Relaxed structures from a DFT study of these cases:
- TiCl4 adsorbed on bare Mo(110)
- the reaction TiCl4 → TiCl2* + Cl* + Cl* (in which further bonds part too) on bare Mo(110)

They can include metastable forms and reference structures, such as a clean host or a free molecule. Learned potentials proposed many of the starting structures, and made any amorphous part.

A slab (Cl4Mo64Ti), relaxed in r2SCAN+rVV10 with the first 32 atoms held:
69
Lattice="10.8912 0 0 -3.6304 10.2683 0 0 0 25" pbc="T T F"
Mo 0.908 1.284 6
Mo 3.63 1.284 6
Mo 6.353 1.284 6
Mo 9.076 1.284 6
Mo 0 3.851 6
Mo 2.723 3.851 6
Mo 5.446 3.851 6
Mo 8.168 3.851 6
Mo -0.908 6.418 6
Mo 1.815 6.418 6
Mo 4.538 6.418 6
Mo 7.261 6.418 6
Mo -1.815 8.985 6
Mo 0.908 8.985 6
Mo 3.63 8.985 6
Mo 6.353 8.985 6
Mo 0 0 8.223
Mo 2.723 0 8.223
Mo 5.446 0 8.223
Mo 8.168 0 8.223
Mo -0.908 2.567 8.223
Mo 1.815 2.567 8.223
Mo 4.538 2.567 8.223
Mo 7.261 2.567 8.223
Mo -1.815 5.134 8.223
Mo 0.908 5.134 8.223
Mo 3.63 5.134 8.223
Mo 6.353 5.134 8.223
Mo -2.723 7.701 8.223
Mo 0 7.701 8.223
Mo 2.723 7.701 8.223
Mo 5.446 7.701 8.223
Mo -0.92 6.422 10.445
Mo 1.805 6.401 10.436
Mo 4.528 6.404 10.449
Mo -1.804 8.981 10.445
Mo 3.641 8.999 10.449
Mo 6.363 9.001 10.437
Mo 0.913 1.289 10.462
Mo 3.638 1.284 10.458
Mo 6.369 1.279 10.475
Mo 9.073 1.285 10.451
Mo -0.005 3.843 10.461
Mo 2.725 3.848 10.451
Mo 8.162 3.849 10.456
Mo 5.43 3.855 10.474
Mo 7.272 6.406 10.455
Mo 0.896 8.995 10.455
Mo 0.902 5.112 12.55
Mo 2.711 7.664 12.533
Mo 5.458 7.739 12.533
Mo 0.005 0.022 12.552
Mo 2.686 0.029 12.585
Mo 5.391 0.013 12.618
Mo 1.828 2.557 12.587
Mo 4.527 2.561 12.59
Mo 7.269 2.573 12.59
Mo 9.967 2.576 12.588
Mo -1.778 5.104 12.585
Mo 6.406 5.12 12.617
Mo -2.664 7.676 12.622
Mo -0.059 7.726 12.622
Mo 3.61 5.143 12.728
Mo 4.556 10.259 12.728
Cl 6.573 6.948 14.667
Ti 4.084 7.701 14.692
Cl 1.594 8.454 14.667
Cl 3.543 5.449 15.255
Cl 4.626 9.953 15.255

A slab (Cl4Mo64Ti), relaxed in r2SCAN+rVV10 with the first 32 atoms held:
69
Lattice="10.8912 0 0 -3.6304 10.2683 0 0 0 25" pbc="T T F"
Mo 0.908 1.284 6
Mo 3.63 1.284 6
Mo 6.353 1.284 6
Mo 9.076 1.284 6
Mo 0 3.851 6
Mo 2.723 3.851 6
Mo 5.446 3.851 6
Mo 8.168 3.851 6
Mo -0.908 6.418 6
Mo 1.815 6.418 6
Mo 4.538 6.418 6
Mo 7.261 6.418 6
Mo -1.815 8.985 6
Mo 0.908 8.985 6
Mo 3.63 8.985 6
Mo 6.353 8.985 6
Mo 0 0 8.223
Mo 2.723 0 8.223
Mo 5.446 0 8.223
Mo 8.168 0 8.223
Mo -0.908 2.567 8.223
Mo 1.815 2.567 8.223
Mo 4.538 2.567 8.223
Mo 7.261 2.567 8.223
Mo -1.815 5.134 8.223
Mo 0.908 5.134 8.223
Mo 3.63 5.134 8.223
Mo 6.353 5.134 8.223
Mo -2.723 7.701 8.223
Mo 0 7.701 8.223
Mo 2.723 7.701 8.223
Mo 5.446 7.701 8.223
Mo 3.608 1.26 10.44
Mo 5.455 3.844 10.397
Mo 1.82 6.414 10.443
Mo 7.275 6.447 10.44
Mo 0.92 8.979 10.45
Mo 0.897 1.288 10.466
Mo 6.35 1.291 10.46
Mo 9.057 1.297 10.469
Mo 0.006 3.843 10.465
Mo 2.719 3.836 10.451
Mo 8.16 3.851 10.459
Mo -0.899 6.408 10.451
Mo 4.55 6.425 10.452
Mo -1.81 8.981 10.48
Mo 3.639 8.982 10.466
Mo 6.345 8.993 10.466
Mo 8.175 0.005 12.592
Mo 10.865 0.017 12.587
Mo 4.54 2.545 12.578
Mo 1.791 2.584 12.638
Mo 9.98 2.561 12.592
Mo -1.759 5.104 12.583
Mo 0.897 5.15 12.586
Mo 3.622 5.14 12.607
Mo 6.375 5.138 12.577
Mo -2.708 7.689 12.558
Mo 0.02 7.688 12.587
Mo 2.706 7.707 12.588
Mo 5.422 7.717 12.639
Mo 1.863 10.224 12.583
Mo -0.89 10.258 12.557
Mo 7.194 2.613 12.779
Cl 3.392 2.076 14.748
Ti 5.243 3.995 14.687
Cl 6.436 6.374 14.75
Cl 3.313 5.355 15.104
Cl 7.099 2.681 15.331

A slab (Cl4Mo64Ti), relaxed in r2SCAN+rVV10 with the first 32 atoms held:
69
Lattice="10.8912 0 0 -3.6304 10.2683 0 0 0 25" pbc="T T F"
Mo 0.908 1.284 6
Mo 3.63 1.284 6
Mo 6.353 1.284 6
Mo 9.076 1.284 6
Mo 0 3.851 6
Mo 2.723 3.851 6
Mo 5.446 3.851 6
Mo 8.168 3.851 6
Mo -0.908 6.418 6
Mo 1.815 6.418 6
Mo 4.538 6.418 6
Mo 7.261 6.418 6
Mo -1.815 8.985 6
Mo 0.908 8.985 6
Mo 3.63 8.985 6
Mo 6.353 8.985 6
Mo 0 0 8.223
Mo 2.723 0 8.223
Mo 5.446 0 8.223
Mo 8.168 0 8.223
Mo -0.908 2.567 8.223
Mo 1.815 2.567 8.223
Mo 4.538 2.567 8.223
Mo 7.261 2.567 8.223
Mo -1.815 5.134 8.223
Mo 0.908 5.134 8.223
Mo 3.63 5.134 8.223
Mo 6.353 5.134 8.223
Mo -2.723 7.701 8.223
Mo 0 7.701 8.223
Mo 2.723 7.701 8.223
Mo 5.446 7.701 8.223
Mo 3.645 1.303 10.441
Mo 7.236 6.391 10.437
Mo -1.808 8.987 10.408
Mo 0.925 1.279 10.458
Mo 6.366 1.274 10.454
Mo 9.088 1.273 10.457
Mo 0.005 3.846 10.454
Mo 5.443 3.831 10.455
Mo 8.172 3.849 10.46
Mo 2.712 3.86 10.456
Mo -0.908 6.421 10.454
Mo 1.803 6.431 10.457
Mo 4.54 6.417 10.471
Mo 0.895 8.997 10.464
Mo 3.627 8.986 10.459
Mo 6.353 8.979 10.462
Mo 4.56 2.594 12.53
Mo 2.743 0.022 12.635
Mo 8.169 0.011 12.589
Mo 1.792 2.603 12.589
Mo 7.276 2.582 12.589
Mo 9.981 2.56 12.582
Mo -1.748 5.079 12.574
Mo 0.921 5.136 12.589
Mo 3.613 5.146 12.579
Mo 6.395 5.138 12.606
Mo 2.716 7.695 12.581
Mo 5.384 7.735 12.616
Mo 8.171 7.679 12.574
Mo 1.864 10.248 12.597
Mo -0.07 7.703 12.73
Mo -3.606 10.254 12.691
Cl 6.78 6.836 14.549
Ti -1.836 8.984 14.733
Cl 3.208 0.644 15.01
Cl 7.094 10.209 15.223
Cl -0.092 7.484 15.273

A slab (Cl4Mo64Ti), relaxed in r2SCAN+rVV10 with the first 32 atoms held:
69
Lattice="10.8912 0 0 -3.6304 10.2683 0 0 0 25" pbc="T T F"
Mo 0.908 1.284 6
Mo 3.63 1.284 6
Mo 6.353 1.284 6
Mo 9.076 1.284 6
Mo 0 3.851 6
Mo 2.723 3.851 6
Mo 5.446 3.851 6
Mo 8.168 3.851 6
Mo -0.908 6.418 6
Mo 1.815 6.418 6
Mo 4.538 6.418 6
Mo 7.261 6.418 6
Mo -1.815 8.985 6
Mo 0.908 8.985 6
Mo 3.63 8.985 6
Mo 6.353 8.985 6
Mo 0 0 8.223
Mo 2.723 0 8.223
Mo 5.446 0 8.223
Mo 8.168 0 8.223
Mo -0.908 2.567 8.223
Mo 1.815 2.567 8.223
Mo 4.538 2.567 8.223
Mo 7.261 2.567 8.223
Mo -1.815 5.134 8.223
Mo 0.908 5.134 8.223
Mo 3.63 5.134 8.223
Mo 6.353 5.134 8.223
Mo -2.723 7.701 8.223
Mo 0 7.701 8.223
Mo 2.723 7.701 8.223
Mo 5.446 7.701 8.223
Mo 0.892 1.266 10.435
Mo 6.356 1.282 10.447
Mo 9.069 1.279 10.445
Mo -0.003 3.822 10.442
Mo 2.721 3.873 10.434
Mo 1.835 6.437 10.445
Mo -1.812 8.978 10.447
Mo 3.63 1.278 10.454
Mo 8.181 3.848 10.47
Mo 5.433 3.856 10.464
Mo -0.912 6.427 10.461
Mo 4.54 6.424 10.46
Mo 7.273 6.408 10.464
Mo 0.9 8.985 10.466
Mo 3.644 8.997 10.454
Mo 6.347 8.977 10.469
Mo 0.974 5.222 12.528
Mo 7.229 10.257 12.543
Mo 5.447 0.009 12.575
Mo 8.164 0.016 12.59
Mo 1.773 2.516 12.577
Mo 4.578 2.549 12.562
Mo 7.265 2.551 12.568
Mo 6.363 5.14 12.584
Mo 9.045 5.131 12.647
Mo -2.709 7.68 12.599
Mo 2.745 7.691 12.607
Mo 5.424 7.674 12.589
Mo -0.099 7.778 12.647
Mo -0.884 2.598 12.664
Mo 3.67 5.071 12.711
Mo -0.864 10.26 12.662
Cl 1.14 6.799 14.58
Ti 1.462 3.89 14.661
Cl 2.153 1.508 14.901
Cl -0.98 3.819 14.965
Cl 3.629 4.722 15.229

A slab (Cl4Mo64Ti), relaxed in r2SCAN+rVV10 with the first 32 atoms held:
69
Lattice="10.8912 0 0 -3.6304 10.2683 0 0 0 25" pbc="T T F"
Mo 0.908 1.284 6
Mo 3.63 1.284 6
Mo 6.353 1.284 6
Mo 9.076 1.284 6
Mo 0 3.851 6
Mo 2.723 3.851 6
Mo 5.446 3.851 6
Mo 8.168 3.851 6
Mo -0.908 6.418 6
Mo 1.815 6.418 6
Mo 4.538 6.418 6
Mo 7.261 6.418 6
Mo -1.815 8.985 6
Mo 0.908 8.985 6
Mo 3.63 8.985 6
Mo 6.353 8.985 6
Mo 0 0 8.223
Mo 2.723 0 8.223
Mo 5.446 0 8.223
Mo 8.168 0 8.223
Mo -0.908 2.567 8.223
Mo 1.815 2.567 8.223
Mo 4.538 2.567 8.223
Mo 7.261 2.567 8.223
Mo -1.815 5.134 8.223
Mo 0.908 5.134 8.223
Mo 3.63 5.134 8.223
Mo 6.353 5.134 8.223
Mo -2.723 7.701 8.223
Mo 0 7.701 8.223
Mo 2.723 7.701 8.223
Mo 5.446 7.701 8.223
Mo 2.701 3.823 10.433
Mo 1.805 6.392 10.427
Mo 4.548 6.443 10.427
Mo 3.653 9.012 10.43
Mo 0.894 1.269 10.461
Mo 3.633 1.283 10.467
Mo 6.35 1.285 10.465
Mo 9.088 1.297 10.463
Mo -0.007 3.838 10.454
Mo 5.446 3.841 10.46
Mo 8.155 3.858 10.464
Mo -0.899 6.417 10.462
Mo 7.253 6.418 10.461
Mo -1.802 8.978 10.463
Mo 0.906 8.995 10.459
Mo 6.362 8.996 10.453
Mo 3.57 5.059 12.52
Mo 2.783 7.778 12.516
Mo -0.887 2.591 12.59
Mo 1.793 2.583 12.601
Mo 7.236 2.592 12.593
Mo 9.061 5.127 12.572
Mo 0.888 5.195 12.644
Mo 5.466 7.642 12.643
Mo -2.709 7.709 12.573
Mo -0.883 10.245 12.592
Mo 7.244 10.245 12.589
Mo 4.56 10.256 12.595
Mo 5.371 0.046 12.667
Mo 4.616 2.519 12.667
Mo 6.384 5.14 12.651
Mo -0.032 7.697 12.651
Cl 3.357 3.575 14.627
Ti 3.174 6.433 14.575
Cl 2.977 9.235 14.643
Cl 0.763 6.331 14.978
Cl 5.583 6.516 14.984

A slab (Cl4Mo64Ti), relaxed in r2SCAN+rVV10 with the first 32 atoms held:
69
Lattice="10.8912 0 0 -3.6304 10.2683 0 0 0 25" pbc="T T F"
Mo 0.908 1.284 6
Mo 3.63 1.284 6
Mo 6.353 1.284 6
Mo 9.076 1.284 6
Mo 0 3.851 6
Mo 2.723 3.851 6
Mo 5.446 3.851 6
Mo 8.168 3.851 6
Mo -0.908 6.418 6
Mo 1.815 6.418 6
Mo 4.538 6.418 6
Mo 7.261 6.418 6
Mo -1.815 8.985 6
Mo 0.908 8.985 6
Mo 3.63 8.985 6
Mo 6.353 8.985 6
Mo 0 0 8.223
Mo 2.723 0 8.223
Mo 5.446 0 8.223
Mo 8.168 0 8.223
Mo -0.908 2.567 8.223
Mo 1.815 2.567 8.223
Mo 4.538 2.567 8.223
Mo 7.261 2.567 8.223
Mo -1.815 5.134 8.223
Mo 0.908 5.134 8.223
Mo 3.63 5.134 8.223
Mo 6.353 5.134 8.223
Mo -2.723 7.701 8.223
Mo 0 7.701 8.223
Mo 2.723 7.701 8.223
Mo 5.446 7.701 8.223
Mo 3.608 1.229 10.411
Mo 6.359 1.266 10.436
Mo 2.717 3.869 10.436
Mo 5.468 3.905 10.411
Mo 0.91 1.286 10.463
Mo 9.066 1.29 10.45
Mo 0.01 3.844 10.45
Mo 8.165 3.847 10.464
Mo -0.904 6.414 10.463
Mo 1.832 6.411 10.47
Mo 4.545 6.422 10.463
Mo 7.269 6.435 10.468
Mo -1.824 8.967 10.467
Mo 0.901 8.98 10.463
Mo 3.614 8.991 10.47
Mo 6.35 8.988 10.463
Mo 4.538 2.567 12.384
Mo 8.16 0.017 12.584
Mo -0.907 2.567 12.583
Mo 1.761 2.552 12.642
Mo 7.316 2.582 12.642
Mo -1.784 5.144 12.566
Mo 0.917 5.116 12.584
Mo 6.322 5.135 12.63
Mo -2.724 7.701 12.59
Mo 0.003 7.727 12.593
Mo 2.722 7.701 12.586
Mo 5.443 7.675 12.593
Mo -0.876 10.267 12.63
Mo 7.229 10.258 12.566
Mo 5.479 0.015 12.737
Mo 3.596 5.119 12.737
Ti 4.54 2.568 14.722
Cl 2.334 1.404 14.867
Cl 6.743 3.732 14.868
Cl 5.534 0.443 15.245
Cl 3.542 4.692 15.245

A slab (Cl4Mo64Ti), relaxed in r2SCAN+rVV10 with the first 32 atoms held:
69
Lattice="10.8912 0 0 -3.6304 10.2683 0 0 0 25" pbc="T T F"
Mo 0.908 1.284 6
Mo 3.63 1.284 6
Mo 6.353 1.284 6
Mo 9.076 1.284 6
Mo 0 3.851 6
Mo 2.723 3.851 6
Mo 5.446 3.851 6
Mo 8.168 3.851 6
Mo -0.908 6.418 6
Mo 1.815 6.418 6
Mo 4.538 6.418 6
Mo 7.261 6.418 6
Mo -1.815 8.985 6
Mo 0.908 8.985 6
Mo 3.63 8.985 6
Mo 6.353 8.985 6
Mo 0 0 8.223
Mo 2.723 0 8.223
Mo 5.446 0 8.223
Mo 8.168 0 8.223
Mo -0.908 2.567 8.223
Mo 1.815 2.567 8.223
Mo 4.538 2.567 8.223
Mo 7.261 2.567 8.223
Mo -1.815 5.134 8.223
Mo 0.908 5.134 8.223
Mo 3.63 5.134 8.223
Mo 6.353 5.134 8.223
Mo -2.723 7.701 8.223
Mo 0 7.701 8.223
Mo 2.723 7.701 8.223
Mo 5.446 7.701 8.223
Mo 6.358 1.284 10.449
Mo -0.002 3.85 10.449
Mo 8.173 3.851 10.448
Mo -0.91 6.415 10.442
Mo 7.234 6.397 10.439
Mo -1.812 8.981 10.423
Mo 6.354 8.996 10.436
Mo 0.92 1.281 10.469
Mo 3.642 1.309 10.451
Mo 9.092 1.276 10.461
Mo 2.712 3.841 10.451
Mo 5.454 3.859 10.457
Mo 1.802 6.419 10.455
Mo 4.538 6.418 10.465
Mo 0.902 8.989 10.452
Mo 3.634 8.984 10.452
Mo 8.167 7.685 12.544
Mo 4.566 2.522 12.587
Mo 1.748 2.627 12.615
Mo 7.23 2.564 12.592
Mo 9.974 2.56 12.578
Mo -1.803 5.131 12.592
Mo 0.934 5.14 12.576
Mo 6.42 5.09 12.608
Mo 3.603 5.173 12.596
Mo 2.666 7.737 12.577
Mo 5.412 7.717 12.612
Mo 1.89 10.221 12.588
Mo -0.9 10.252 12.631
Mo 4.548 10.257 12.582
Mo -0.032 7.727 12.744
Mo 7.265 10.239 12.716
Cl 3.105 1.726 14.513
Cl 5.092 6 14.524
Ti -1.87 8.839 14.66
Cl 0.003 7.6 15.311
Cl 7.26 10.248 15.282
